Relaxed structures from a DFT study of Co at the Σ13 (320)[001] symmetric tilt grain boundary in fcc Cu

They can include metastable forms and reference structures, such as a clean host or a free molecule. Learned potentials proposed many of the starting structures, and made any amorphous part.

A periodic cell (CoCu149, net moment 1.8 μB), relaxed in r2SCAN with the first 24 atoms held:
150
Lattice="5.3635 6.4461 0 -5.3635 6.4461 0 0 0 25.2424" pbc="T T T"
Cu -1.787 2.502 0
Cu 1.788 2.502 0
Cu -3.575 6.273 0
Cu 0 6.273 0
Cu 3.576 6.273 0
Cu 0 8.948 0
Cu -1.787 4.928 1.133
Cu 1.788 4.928 1.133
Cu 0 11.374 1.133
Cu 0 1.008 1.271
Cu -1.787 7.453 1.271
Cu 1.788 7.454 1.271
Cu 0 3.432 1.736
Cu -1.787 9.878 1.736
Cu 1.788 9.878 1.736
Cu 0 3.432 23.506
Cu -1.787 9.878 23.506
Cu 1.788 9.878 23.506
Cu 0 1.008 23.971
Cu -1.787 7.453 23.971
Cu 1.788 7.454 23.971
Cu -1.787 4.928 24.109
Cu 1.788 4.928 24.109
Cu 0 11.374 24.109
Cu -3.576 5.953 2.45
Cu 0 5.953 2.451
Cu 3.576 5.953 2.45
Cu -3.576 8.452 2.716
Cu 0 8.452 2.716
Cu 3.575 8.452 2.716
Cu -1.787 4.429 3.439
Cu 1.788 4.43 3.44
Cu -0.001 10.875 3.439
Cu 0 0.511 3.814
Cu -1.788 6.958 3.815
Cu 1.787 6.958 3.815
Cu 0 2.961 4.283
Cu -1.789 9.408 4.284
Cu 1.787 9.408 4.282
Cu -3.575 5.444 4.883
Cu 0.001 5.445 4.885
Cu 3.575 5.445 4.885
Cu -3.576 7.94 5.261
Cu -0.002 7.94 5.259
Cu 3.576 7.941 5.258
Cu -1.787 3.953 5.857
Cu 1.788 3.952 5.86
Cu 0 10.4 5.857
Cu -1.788 6.44 6.31
Cu 1.788 6.442 6.311
Cu 0 12.887 6.31
Cu 0.001 2.482 6.761
Cu -1.789 8.928 6.761
Cu 1.788 8.929 6.759
Cu -3.576 4.94 7.359
Cu 0.002 4.94 7.36
Cu 3.574 4.94 7.36
Cu -3.577 7.436 7.737
Cu 0 7.437 7.737
Cu 3.573 7.437 7.737
Cu -1.787 3.476 8.334
Cu 1.788 3.468 8.34
Cu 0 9.922 8.334
Cu -1.787 5.925 8.806
Cu 1.788 5.918 8.807
Cu -0.001 12.371 8.806
Cu -0.006 2.004 9.182
Co 1.788 8.448 9.196
Cu -1.783 8.45 9.182
Cu -3.576 4.436 9.899
Cu -0.001 4.424 9.907
Cu 3.577 4.424 9.907
Cu -3.576 6.933 10.171
Cu 0.002 6.921 10.175
Cu 3.573 6.922 10.175
Cu -1.797 2.999 10.88
Cu 1.788 3 10.889
Cu 0.008 9.445 10.881
Cu -1.79 5.424 11.352
Cu 1.788 5.423 11.351
Cu 0.002 11.871 11.352
Cu -0.005 1.506 11.49
Cu 1.787 7.945 11.508
Cu -1.783 7.951 11.49
Cu -0.003 3.924 12.62
Cu -3.575 6.608 12.621
Cu -0.001 6.596 12.627
Cu 3.577 6.596 12.628
Cu -1.785 10.37 12.621
Cu 1.788 10.368 12.62
Cu 0 1.5 13.756
Cu -1.787 7.945 13.756
Cu 1.788 7.937 13.772
Cu -1.792 5.419 13.893
Cu 1.788 5.417 13.894
Cu 0.004 11.865 13.893
Cu -1.788 2.995 14.358
Cu 1.789 2.995 14.358
Cu 0.002 9.441 14.358
Cu -3.575 6.921 15.074
Cu -0.003 6.919 15.077
Cu 3.58 6.919 15.077
Cu -3.575 4.421 15.339
Cu -0.001 4.422 15.338
Cu 3.577 4.422 15.338
Cu 0.002 1.999 16.063
Cu -1.788 8.445 16.063
Cu 1.788 8.445 16.07
Cu -1.789 5.916 16.44
Cu 1.788 5.917 16.438
Cu 0.002 12.362 16.44
Cu -1.787 3.467 16.906
Cu 1.788 3.468 16.905
Cu -0.001 9.913 16.906
Cu -3.575 7.431 17.508
Cu 0 7.431 17.509
Cu 3.577 7.431 17.509
Cu -3.576 4.934 17.883
Cu 0 4.936 17.882
Cu 3.575 4.936 17.882
Cu 0.001 2.478 18.482
Cu -1.788 8.925 18.482
Cu 1.788 8.924 18.486
Cu -1.788 6.436 18.933
Cu 1.788 6.437 18.933
Cu 0.001 12.883 18.934
Cu -1.787 3.949 19.384
Cu 1.788 3.949 19.384
Cu -0.001 10.395 19.384
Cu -3.575 7.938 19.984
Cu 0 7.937 19.984
Cu 3.577 7.938 19.984
Cu -3.576 5.442 20.358
Cu 0 5.442 20.358
Cu 3.576 5.442 20.358
Cu 0.001 2.96 20.96
Cu -1.788 9.406 20.96
Cu 1.788 9.406 20.961
Cu 0 0.51 21.428
Cu -1.788 6.956 21.428
Cu 1.788 6.956 21.428
Cu -1.788 4.428 21.803
Cu 1.788 4.428 21.803
Cu 0 10.875 21.803
Cu -3.575 8.451 22.528
Cu 0 8.451 22.526
Cu 3.576 8.451 22.526
Cu -3.576 5.952 22.792
Cu 0 5.952 22.791
Cu 3.576 5.952 22.791

A periodic cell (CoCu149, net moment 1.9 μB), relaxed in r2SCAN with the first 24 atoms held:
150
Lattice="5.3635 6.4461 0 -5.3635 6.4461 0 0 0 25.2424" pbc="T T T"
Cu -1.787 2.502 0
Cu 1.788 2.502 0
Cu -3.575 6.273 0
Cu 0 6.273 0
Cu 3.576 6.273 0
Cu 0 8.948 0
Cu -1.787 4.928 1.133
Cu 1.788 4.928 1.133
Cu 0 11.374 1.133
Cu 0 1.008 1.271
Cu -1.787 7.453 1.271
Cu 1.788 7.454 1.271
Cu 0 3.432 1.736
Cu -1.787 9.878 1.736
Cu 1.788 9.878 1.736
Cu 0 3.432 23.506
Cu -1.787 9.878 23.506
Cu 1.788 9.878 23.506
Cu 0 1.008 23.971
Cu -1.787 7.453 23.971
Cu 1.788 7.454 23.971
Cu -1.787 4.928 24.109
Cu 1.788 4.928 24.109
Cu 0 11.374 24.109
Cu -3.576 5.952 2.451
Cu 0 5.952 2.451
Cu 3.576 5.952 2.451
Cu -3.576 8.451 2.716
Cu 0 8.451 2.716
Cu 3.576 8.451 2.717
Cu -1.789 4.428 3.439
Cu 1.788 4.428 3.439
Cu 0 10.874 3.44
Cu 0 0.511 3.816
Cu -1.788 6.956 3.815
Cu 1.788 6.956 3.815
Cu 0 2.961 4.284
Cu -1.788 9.406 4.283
Cu 1.787 9.406 4.283
Cu -3.575 5.442 4.884
Cu 0 5.442 4.884
Cu 3.577 5.442 4.884
Cu -3.576 7.938 5.26
Cu -0.001 7.938 5.259
Cu 3.575 7.938 5.26
Cu -1.788 3.95 5.859
Cu 1.788 3.95 5.859
Cu 0 10.395 5.859
Cu -1.79 6.437 6.309
Cu 1.789 6.437 6.308
Cu 0 12.883 6.311
Cu 0 2.48 6.761
Cu -1.789 8.925 6.762
Cu 1.787 8.925 6.762
Cu -3.578 4.935 7.361
Cu 0 4.939 7.36
Cu 3.579 4.936 7.36
Cu -3.578 7.433 7.736
Cu -0.001 7.433 7.736
Cu 3.576 7.433 7.736
Cu -1.788 3.468 8.336
Cu 1.788 3.468 8.335
Cu 0 9.912 8.341
Cu -1.791 5.919 8.804
Cu 1.79 5.919 8.803
Cu 0 12.366 8.808
Cu -0.001 2.001 9.182
Cu -1.79 8.447 9.185
Cu 1.789 8.448 9.185
Cu -3.576 4.427 9.906
Cu 0 4.427 9.899
Cu 3.575 4.428 9.905
Cu -3.573 6.926 10.172
Co -0.001 6.927 10.182
Cu 3.573 6.927 10.172
Cu -1.783 3.005 10.887
Cu 1.783 3.005 10.886
Cu -0.001 9.449 10.888
Cu -1.785 5.429 11.351
Cu 1.784 5.43 11.351
Cu 0 11.872 11.352
Cu 0 1.503 11.488
Cu -1.794 7.96 11.498
Cu 1.792 7.961 11.497
Cu 0 3.933 12.619
Cu -3.576 6.605 12.625
Cu 0 6.609 12.631
Cu 3.576 6.606 12.624
Cu -1.791 10.378 12.624
Cu 1.79 10.378 12.624
Cu 0 1.505 13.754
Cu -1.787 7.949 13.763
Cu 1.787 7.95 13.762
Cu -1.788 5.424 13.897
Cu 1.788 5.425 13.897
Cu -0.001 11.87 13.894
Cu -1.786 3 14.354
Cu 1.788 3 14.354
Cu 0 9.447 14.359
Cu -3.577 6.925 15.075
Cu 0 6.925 15.081
Cu 3.577 6.925 15.074
Cu -3.576 4.425 15.338
Cu 0 4.426 15.338
Cu 3.576 4.425 15.339
Cu 0 2.003 16.061
Cu -1.789 8.449 16.066
Cu 1.789 8.449 16.066
Cu -1.789 5.92 16.439
Cu 1.79 5.92 16.44
Cu 0 12.367 16.439
Cu -1.787 3.47 16.905
Cu 1.787 3.471 16.905
Cu 0 9.916 16.906
Cu -3.576 7.434 17.508
Cu 0 7.435 17.511
Cu 3.577 7.434 17.508
Cu -3.577 4.938 17.882
Cu 0 4.939 17.881
Cu 3.576 4.938 17.882
Cu 0 2.481 18.481
Cu -1.788 8.927 18.483
Cu 1.789 8.927 18.483
Cu -1.788 6.439 18.933
Cu 1.789 6.439 18.933
Cu 0 12.885 18.934
Cu -1.788 3.951 19.384
Cu 1.787 3.951 19.384
Cu 0 10.397 19.384
Cu -3.575 7.94 19.984
Cu 0 7.94 19.986
Cu 3.577 7.939 19.984
Cu -3.575 5.443 20.358
Cu 0 5.444 20.358
Cu 3.575 5.443 20.358
Cu 0.001 2.961 20.959
Cu -1.788 9.407 20.96
Cu 1.788 9.407 20.96
Cu 0 0.511 21.428
Cu -1.788 6.957 21.428
Cu 1.788 6.957 21.428
Cu -1.788 4.429 21.803
Cu 1.788 4.429 21.803
Cu 0 10.875 21.803
Cu -3.575 8.452 22.527
Cu 0 8.452 22.528
Cu 3.576 8.451 22.527
Cu -3.576 5.953 22.792
Cu 0 5.953 22.791
Cu 3.576 5.953 22.792

A periodic cell (CoCu149, net moment 1.9 μB), relaxed in r2SCAN with the first 24 atoms held:
150
Lattice="5.3635 6.4461 0 -5.3635 6.4461 0 0 0 25.2424" pbc="T T T"
Cu -1.787 2.502 0
Cu 1.788 2.502 0
Cu -3.575 6.273 0
Cu 0 6.273 0
Cu 3.576 6.273 0
Cu 0 8.948 0
Cu -1.787 4.928 1.133
Cu 1.788 4.928 1.133
Cu 0 11.374 1.133
Cu 0 1.008 1.271
Cu -1.787 7.453 1.271
Cu 1.788 7.454 1.271
Cu 0 3.432 1.736
Cu -1.787 9.878 1.736
Cu 1.788 9.878 1.736
Cu 0 3.432 23.506
Cu -1.787 9.878 23.506
Cu 1.788 9.878 23.506
Cu 0 1.008 23.971
Cu -1.787 7.453 23.971
Cu 1.788 7.454 23.971
Cu -1.787 4.928 24.109
Cu 1.788 4.928 24.109
Cu 0 11.374 24.109
Cu -3.576 5.953 2.45
Cu 0.001 5.952 2.451
Cu 3.575 5.952 2.451
Cu -3.576 8.451 2.717
Cu 0 8.451 2.716
Cu 3.575 8.451 2.716
Cu -1.788 4.429 3.439
Cu 1.788 4.429 3.44
Cu 0.001 10.875 3.439
Cu -0.001 0.511 3.815
Cu -1.787 6.957 3.815
Cu 1.788 6.957 3.816
Cu 0 2.961 4.283
Cu -1.788 9.407 4.283
Cu 1.788 9.407 4.285
Cu -3.575 5.443 4.884
Cu 0.001 5.443 4.884
Cu 3.576 5.443 4.884
Cu -3.576 7.939 5.26
Cu 0 7.939 5.261
Cu 3.575 7.94 5.261
Cu -1.786 3.951 5.858
Cu 1.789 3.951 5.859
Cu 0 10.397 5.858
Cu -1.788 6.439 6.309
Cu 1.788 6.439 6.311
Cu 0 12.885 6.309
Cu 0.002 2.48 6.762
Cu -1.79 8.925 6.762
Cu 1.788 8.929 6.764
Cu -3.575 4.938 7.362
Cu 0.002 4.939 7.359
Cu 3.575 4.939 7.359
Cu -3.576 7.431 7.739
Cu -0.001 7.434 7.736
Cu 3.575 7.434 7.736
Cu -1.784 3.47 8.336
Cu 1.788 3.47 8.337
Cu -0.002 9.915 8.337
Cu -1.785 5.922 8.805
Cu 1.788 5.92 8.806
Cu -0.002 12.367 8.805
Cu 0.001 2.003 9.183
Cu -1.789 8.449 9.183
Cu 1.789 8.447 9.182
Co -3.575 4.426 9.898
Cu 0.001 4.428 9.903
Cu 3.575 4.428 9.904
Cu -3.576 6.926 10.173
Cu 0.001 6.927 10.172
Cu 3.575 6.927 10.173
Cu -1.781 2.999 10.888
Cu 1.788 3.004 10.884
Cu -0.006 9.445 10.887
Cu -1.781 5.425 11.351
Cu 1.788 5.427 11.351
Cu -0.005 11.871 11.351
Cu 0.005 1.502 11.492
Cu -1.793 7.948 11.492
Cu 1.788 7.955 11.489
Cu 0.006 3.927 12.624
Cu -3.575 6.593 12.624
Cu 0.003 6.609 12.624
Cu 3.574 6.608 12.624
Cu -1.794 10.372 12.624
Cu 1.788 10.374 12.612
Cu 0.003 1.501 13.757
Cu -1.789 7.948 13.757
Cu 1.789 7.952 13.757
Cu -1.784 5.422 13.894
Cu 1.788 5.425 13.893
Cu -0.003 11.868 13.894
Cu -1.784 2.999 14.359
Cu 1.789 2.999 14.359
Cu 0 9.446 14.359
Cu -3.575 6.923 15.074
Cu 0.001 6.925 15.074
Cu 3.576 6.925 15.074
Cu -3.575 4.425 15.335
Cu 0.002 4.425 15.339
Cu 3.575 4.425 15.339
Cu 0.001 2.001 16.063
Cu -1.787 8.447 16.063
Cu 1.789 8.448 16.063
Cu -1.787 5.919 16.437
Cu 1.789 5.92 16.438
Cu 0.001 12.365 16.437
Cu -1.787 3.47 16.905
Cu 1.788 3.469 16.906
Cu 0 9.916 16.905
Cu -3.575 7.433 17.508
Cu 0.001 7.433 17.508
Cu 3.576 7.434 17.508
Cu -3.576 4.937 17.88
Cu 0 4.938 17.882
Cu 3.576 4.938 17.882
Cu 0.001 2.48 18.482
Cu -1.787 8.926 18.482
Cu 1.789 8.926 18.481
Cu -1.787 6.438 18.932
Cu 1.788 6.438 18.933
Cu 0.001 12.884 18.932
Cu -1.787 3.95 19.384
Cu 1.788 3.95 19.384
Cu 0 10.396 19.384
Cu -3.575 7.939 19.984
Cu 0.001 7.939 19.983
Cu 3.577 7.939 19.983
Cu -3.576 5.443 20.357
Cu 0 5.443 20.358
Cu 3.576 5.443 20.358
Cu 0.001 2.961 20.96
Cu -1.787 9.407 20.96
Cu 1.788 9.407 20.959
Cu 0 0.511 21.427
Cu -1.788 6.957 21.427
Cu 1.788 6.957 21.427
Cu -1.788 4.429 21.803
Cu 1.788 4.429 21.803
Cu 0.001 10.875 21.803
Cu -3.575 8.451 22.527
Cu 0.001 8.451 22.526
Cu 3.576 8.451 22.526
Cu -3.576 5.953 22.791
Cu 0 5.953 22.791
Cu 3.576 5.953 22.791

A periodic cell (CoCu149, net moment 1.9 μB), relaxed in r2SCAN with the first 24 atoms held:
150
Lattice="5.3635 6.4461 0 -5.3635 6.4461 0 0 0 25.2424" pbc="T T T"
Cu -1.787 2.502 0
Cu 1.788 2.502 0
Cu -3.575 6.273 0
Cu 0 6.273 0
Cu 3.576 6.273 0
Cu 0 8.948 0
Cu -1.787 4.928 1.133
Cu 1.788 4.928 1.133
Cu 0 11.374 1.133
Cu 0 1.008 1.271
Cu -1.787 7.453 1.271
Cu 1.788 7.454 1.271
Cu 0 3.432 1.736
Cu -1.787 9.878 1.736
Cu 1.788 9.878 1.736
Cu 0 3.432 23.506
Cu -1.787 9.878 23.506
Cu 1.788 9.878 23.506
Cu 0 1.008 23.971
Cu -1.787 7.453 23.971
Cu 1.788 7.454 23.971
Cu -1.787 4.928 24.109
Cu 1.788 4.928 24.109
Cu 0 11.374 24.109
Cu -3.576 5.952 2.451
Cu 0 5.952 2.451
Cu 3.575 5.952 2.451
Cu -3.576 8.451 2.716
Cu 0 8.451 2.716
Cu 3.575 8.451 2.716
Cu -1.787 4.427 3.439
Cu 1.787 4.427 3.439
Cu 0 10.873 3.439
Cu 0 0.51 3.814
Cu -1.787 6.955 3.815
Cu 1.787 6.956 3.815
Cu 0 2.959 4.284
Cu -1.789 9.405 4.283
Cu 1.788 9.405 4.283
Cu -3.575 5.441 4.883
Cu 0.001 5.441 4.885
Cu 3.576 5.441 4.883
Cu -3.576 7.936 5.26
Cu 0 7.937 5.261
Cu 3.575 7.936 5.26
Cu -1.787 3.948 5.858
Cu 1.788 3.948 5.858
Cu 0 10.394 5.859
Cu -1.788 6.435 6.31
Cu 1.788 6.435 6.31
Cu 0 12.881 6.308
Cu 0 2.476 6.762
Cu -1.788 8.923 6.761
Cu 1.788 8.923 6.762
Cu -3.574 4.934 7.357
Cu 0.001 4.935 7.362
Cu 3.575 4.934 7.357
Cu -3.577 7.43 7.736
Cu -0.001 7.43 7.736
Cu 3.575 7.43 7.736
Cu -1.785 3.466 8.337
Cu 1.786 3.465 8.337
Cu 0 9.912 8.338
Cu -1.788 5.917 8.805
Cu 1.788 5.917 8.806
Cu 0 12.361 8.803
Cu 0 1.996 9.183
Cu -1.789 8.444 9.181
Cu 1.789 8.444 9.18
Cu -3.574 4.423 9.898
Cu 0 4.423 9.908
Cu 3.575 4.422 9.899
Cu -3.578 6.923 10.174
Cu 0 6.92 10.17
Cu 3.578 6.922 10.173
Cu -1.792 3.001 10.885
Cu 1.79 3.001 10.885
Cu 0.001 9.443 10.885
Co 0 11.88 11.35
Cu -1.793 5.423 11.352
Cu 1.793 5.423 11.352
Cu -0.001 1.515 11.495
Cu -1.786 7.947 11.489
Cu 1.786 7.946 11.489
Cu 0 3.931 12.621
Cu -3.572 6.615 12.628
Cu 0 6.603 12.621
Cu 3.573 6.614 12.629
Cu -1.784 10.38 12.62
Cu 1.783 10.38 12.621
Cu 0.001 1.505 13.761
Cu -1.783 7.956 13.756
Cu 1.784 7.956 13.756
Cu -1.787 5.429 13.895
Cu 1.787 5.428 13.895
Cu 0 11.875 13.895
Cu -1.788 3.003 14.357
Cu 1.79 3.004 14.357
Cu 0.001 9.455 14.357
Cu -3.572 6.93 15.077
Cu 0 6.928 15.074
Cu 3.573 6.93 15.077
Cu -3.575 4.431 15.341
Cu 0 4.428 15.337
Cu 3.575 4.431 15.341
Cu 0.001 2.006 16.066
Cu -1.786 8.452 16.062
Cu 1.787 8.452 16.062
Cu -1.786 5.922 16.439
Cu 1.787 5.923 16.439
Cu 0 12.371 16.44
Cu -1.788 3.473 16.905
Cu 1.789 3.473 16.905
Cu 0 9.92 16.905
Cu -3.574 7.437 17.509
Cu 0 7.437 17.508
Cu 3.575 7.437 17.509
Cu -3.576 4.941 17.883
Cu 0 4.94 17.882
Cu 3.575 4.941 17.883
Cu 0.001 2.483 18.483
Cu -1.787 8.929 18.482
Cu 1.788 8.929 18.482
Cu -1.787 6.441 18.933
Cu 1.787 6.441 18.933
Cu 0 12.888 18.933
Cu -1.788 3.953 19.384
Cu 1.788 3.953 19.384
Cu 0 10.399 19.383
Cu -3.575 7.941 19.984
Cu 0.001 7.941 19.984
Cu 3.576 7.941 19.984
Cu -3.575 5.445 20.358
Cu 0 5.444 20.358
Cu 3.576 5.445 20.358
Cu 0.001 2.962 20.961
Cu -1.787 9.409 20.96
Cu 1.788 9.409 20.96
Cu 0 0.512 21.428
Cu -1.788 6.958 21.427
Cu 1.788 6.958 21.427
Cu -1.788 4.43 21.803
Cu 1.788 4.43 21.803
Cu 0 10.877 21.802
Cu -3.575 8.452 22.527
Cu 0 8.452 22.527
Cu 3.576 8.452 22.527
Cu -3.576 5.953 22.792
Cu 0 5.953 22.791
Cu 3.575 5.954 22.792

A periodic cell (CoCu149, net moment 1.9 μB), relaxed in r2SCAN with the first 24 atoms held:
150
Lattice="5.3635 6.4461 0 -5.3635 6.4461 0 0 0 25.2424" pbc="T T T"
Cu -1.787 2.502 0
Cu 1.788 2.502 0
Cu -3.575 6.273 0
Cu 0 6.273 0
Cu 3.576 6.273 0
Cu 0 8.948 0
Cu -1.787 4.928 1.133
Cu 1.788 4.928 1.133
Cu 0 11.374 1.133
Cu 0 1.008 1.271
Cu -1.787 7.453 1.271
Cu 1.788 7.454 1.271
Cu 0 3.432 1.736
Cu -1.787 9.878 1.736
Cu 1.788 9.878 1.736
Cu 0 3.432 23.506
Cu -1.787 9.878 23.506
Cu 1.788 9.878 23.506
Cu 0 1.008 23.971
Cu -1.787 7.453 23.971
Cu 1.788 7.454 23.971
Cu -1.787 4.928 24.109
Cu 1.788 4.928 24.109
Cu 0 11.374 24.109
Cu -3.576 5.952 2.451
Cu 0 5.953 2.451
Cu 3.575 5.952 2.451
Cu -3.576 8.451 2.716
Cu 0 8.451 2.715
Cu 3.575 8.451 2.716
Cu -1.788 4.428 3.439
Cu 1.788 4.428 3.439
Cu 0 10.875 3.439
Cu 0 0.511 3.815
Cu -1.788 6.957 3.815
Cu 1.788 6.957 3.815
Cu 0 2.961 4.283
Cu -1.788 9.407 4.283
Cu 1.788 9.407 4.283
Cu -3.575 5.443 4.884
Cu 0.001 5.443 4.885
Cu 3.577 5.443 4.884
Cu -3.577 7.939 5.26
Cu 0 7.939 5.258
Cu 3.576 7.939 5.26
Cu -1.788 3.951 5.859
Cu 1.788 3.951 5.859
Cu 0 10.396 5.859
Cu -1.788 6.438 6.309
Cu 1.788 6.438 6.309
Cu 0 12.885 6.311
Cu 0 2.481 6.762
Cu -1.789 8.925 6.761
Cu 1.788 8.925 6.761
Cu -3.575 4.937 7.36
Cu 0 4.938 7.362
Cu 3.576 4.937 7.36
Cu -3.577 7.434 7.736
Cu -0.001 7.434 7.733
Cu 3.575 7.433 7.736
Cu -1.788 3.47 8.337
Cu 1.788 3.47 8.337
Cu 0 9.915 8.336
Cu -1.79 5.92 8.804
Cu 1.79 5.921 8.803
Cu 0 12.365 8.805
Cu 0 2.003 9.182
Cu -1.788 8.449 9.181
Cu 1.788 8.448 9.181
Cu -3.579 4.425 9.903
Cu 0 4.432 9.906
Cu 3.58 4.425 9.903
Cu -3.579 6.926 10.169
Cu 0 6.925 10.166
Cu 3.579 6.926 10.169
Cu -1.785 3.003 10.88
Cu 1.785 3.003 10.88
Cu 0 9.441 10.89
Cu -1.794 5.425 11.35
Cu 1.794 5.425 11.349
Cu 0 11.869 11.351
Cu 0 1.506 11.49
Cu -1.794 7.951 11.488
Cu 1.794 7.952 11.488
Cu 0 3.942 12.622
Cu -3.578 6.605 12.623
Co 0 6.619 12.623
Cu 3.579 6.604 12.622
Cu -1.787 10.373 12.622
Cu 1.787 10.373 12.622
Cu 0.001 1.505 13.755
Cu -1.794 7.951 13.758
Cu 1.796 7.95 13.758
Cu -1.794 5.424 13.895
Cu 1.794 5.424 13.895
Cu 0 11.868 13.894
Cu -1.783 3.002 14.364
Cu 1.785 3.002 14.364
Cu 0.001 9.44 14.353
Cu -3.579 6.924 15.076
Cu 0.001 6.925 15.079
Cu 3.58 6.924 15.076
Cu -3.579 4.424 15.34
Cu 0 4.432 15.338
Cu 3.58 4.424 15.34
Cu 0 2.002 16.063
Cu -1.788 8.448 16.064
Cu 1.789 8.448 16.063
Cu -1.789 5.92 16.44
Cu 1.791 5.92 16.44
Cu 0.001 12.364 16.44
Cu -1.788 3.469 16.906
Cu 1.788 3.47 16.906
Cu 0 9.914 16.907
Cu -3.575 7.433 17.509
Cu 0.001 7.433 17.511
Cu 3.577 7.432 17.508
Cu -3.576 4.936 17.883
Cu 0 4.938 17.881
Cu 3.575 4.936 17.883
Cu 0.001 2.481 18.482
Cu -1.788 8.925 18.483
Cu 1.789 8.925 18.483
Cu -1.788 6.438 18.934
Cu 1.788 6.438 18.934
Cu 0 12.884 18.933
Cu -1.788 3.95 19.385
Cu 1.788 3.95 19.385
Cu 0 10.396 19.384
Cu -3.575 7.939 19.984
Cu 0.001 7.939 19.986
Cu 3.577 7.939 19.984
Cu -3.576 5.443 20.358
Cu 0 5.443 20.358
Cu 3.576 5.443 20.358
Cu 0.001 2.961 20.96
Cu -1.787 9.407 20.96
Cu 1.789 9.407 20.96
Cu 0 0.511 21.428
Cu -1.788 6.957 21.427
Cu 1.788 6.957 21.427
Cu -1.787 4.429 21.803
Cu 1.788 4.429 21.803
Cu 0 10.875 21.803
Cu -3.575 8.451 22.527
Cu 0 8.451 22.528
Cu 3.576 8.451 22.527
Cu -3.575 5.953 22.792
Cu 0 5.953 22.791
Cu 3.576 5.953 22.792

A periodic cell (CoCu149, net moment 1.9 μB), relaxed in r2SCAN with the first 24 atoms held:
150
Lattice="5.3635 6.4461 0 -5.3635 6.4461 0 0 0 25.2424" pbc="T T T"
Cu -1.787 2.502 0
Cu 1.788 2.502 0
Cu -3.575 6.273 0
Cu 0 6.273 0
Cu 3.576 6.273 0
Cu 0 8.948 0
Cu -1.787 4.928 1.133
Cu 1.788 4.928 1.133
Cu 0 11.374 1.133
Cu 0 1.008 1.271
Cu -1.787 7.453 1.271
Cu 1.788 7.454 1.271
Cu 0 3.432 1.736
Cu -1.787 9.878 1.736
Cu 1.788 9.878 1.736
Cu 0 3.432 23.506
Cu -1.787 9.878 23.506
Cu 1.788 9.878 23.506
Cu 0 1.008 23.971
Cu -1.787 7.453 23.971
Cu 1.788 7.454 23.971
Cu -1.787 4.928 24.109
Cu 1.788 4.928 24.109
Cu 0 11.374 24.109
Cu -3.576 5.953 2.451
Cu 0 5.953 2.451
Cu 3.575 5.953 2.451
Cu -3.576 8.452 2.716
Cu 0 8.452 2.717
Cu 3.576 8.452 2.717
Cu -1.788 4.429 3.44
Cu 1.788 4.429 3.44
Cu 0 10.877 3.441
Cu 0 0.512 3.816
Cu -1.788 6.958 3.816
Cu 1.787 6.958 3.816
Cu 0 2.962 4.285
Cu -1.787 9.409 4.284
Cu 1.786 9.408 4.284
Cu -3.575 5.445 4.886
Cu 0.001 5.445 4.886
Cu 3.576 5.445 4.886
Cu -3.575 7.941 5.26
Cu -0.001 7.941 5.263
Cu 3.574 7.941 5.26
Cu -1.788 3.952 5.86
Cu 1.788 3.952 5.86
Cu 0 10.399 5.862
Cu -1.787 6.441 6.312
Cu 1.786 6.441 6.312
Cu 0 12.888 6.31
Cu 0 2.483 6.763
Cu -1.788 8.929 6.764
Cu 1.787 8.929 6.764
Cu -3.575 4.942 7.361
Cu 0 4.941 7.362
Cu 3.575 4.942 7.361
Cu -3.575 7.438 7.737
Cu -0.001 7.438 7.743
Cu 3.573 7.439 7.737
Cu -1.788 3.474 8.338
Cu 1.788 3.474 8.338
Cu 0 9.919 8.347
Cu -1.787 5.925 8.808
Cu 1.787 5.925 8.808
Cu -0.001 12.367 8.802
Cu 0 2.004 9.181
Cu -1.785 8.455 9.188
Cu 1.784 8.456 9.189
Cu -3.576 4.434 9.905
Cu 0 4.423 9.906
Cu 3.575 4.433 9.904
Cu -3.582 6.928 10.169
Cu 0 6.92 10.176
Cu 3.58 6.928 10.168
Cu -1.794 3 10.883
Cu 1.793 3 10.884
Co -0.001 9.446 10.922
Cu -0.001 11.881 11.346
Cu -1.787 5.418 11.354
Cu 1.788 5.418 11.354
Cu -0.001 1.514 11.492
Cu -1.8 7.931 11.49
Cu 1.798 7.931 11.491
Cu 0 3.926 12.624
Cu -3.58 6.596 12.623
Cu 0 6.602 12.626
Cu 3.58 6.597 12.624
Cu -1.788 10.367 12.621
Cu 1.789 10.367 12.62
Cu 0.001 1.496 13.758
Cu -1.79 7.944 13.755
Cu 1.791 7.944 13.756
Cu -1.788 5.42 13.895
Cu 1.788 5.42 13.895
Cu 0 11.86 13.889
Cu 0.001 9.441 14.346
Cu -1.784 2.996 14.361
Cu 1.786 2.997 14.361
Cu -3.575 6.92 15.074
Cu 0 6.923 15.075
Cu 3.577 6.92 15.074
Cu -3.576 4.42 15.338
Cu 0 4.425 15.34
Cu 3.576 4.421 15.338
Cu 0.001 1.999 16.063
Cu -1.788 8.445 16.061
Cu 1.789 8.445 16.061
Cu -1.788 5.917 16.438
Cu 1.788 5.918 16.438
Cu 0.001 12.363 16.435
Cu -1.787 3.467 16.906
Cu 1.788 3.467 16.906
Cu 0 9.912 16.901
Cu -3.575 7.432 17.508
Cu 0.001 7.432 17.508
Cu 3.576 7.431 17.508
Cu -3.577 4.935 17.88
Cu 0 4.936 17.882
Cu 3.576 4.935 17.88
Cu 0.001 2.478 18.482
Cu -1.787 8.925 18.481
Cu 1.788 8.924 18.481
Cu -1.788 6.437 18.933
Cu 1.788 6.437 18.933
Cu 0 12.882 18.931
Cu -1.788 3.949 19.384
Cu 1.788 3.949 19.384
Cu 0 10.395 19.382
Cu -3.575 7.938 19.984
Cu 0.001 7.938 19.983
Cu 3.577 7.938 19.984
Cu -3.576 5.442 20.357
Cu 0 5.442 20.358
Cu 3.576 5.442 20.357
Cu 0.001 2.96 20.96
Cu -1.787 9.406 20.959
Cu 1.788 9.406 20.959
Cu 0 0.51 21.427
Cu -1.788 6.956 21.427
Cu 1.788 6.956 21.427
Cu -1.788 4.428 21.803
Cu 1.789 4.428 21.803
Cu 0 10.874 21.802
Cu -3.575 8.451 22.527
Cu 0.001 8.451 22.527
Cu 3.576 8.451 22.526
Cu -3.576 5.952 22.791
Cu 0 5.952 22.791
Cu 3.576 5.952 22.791
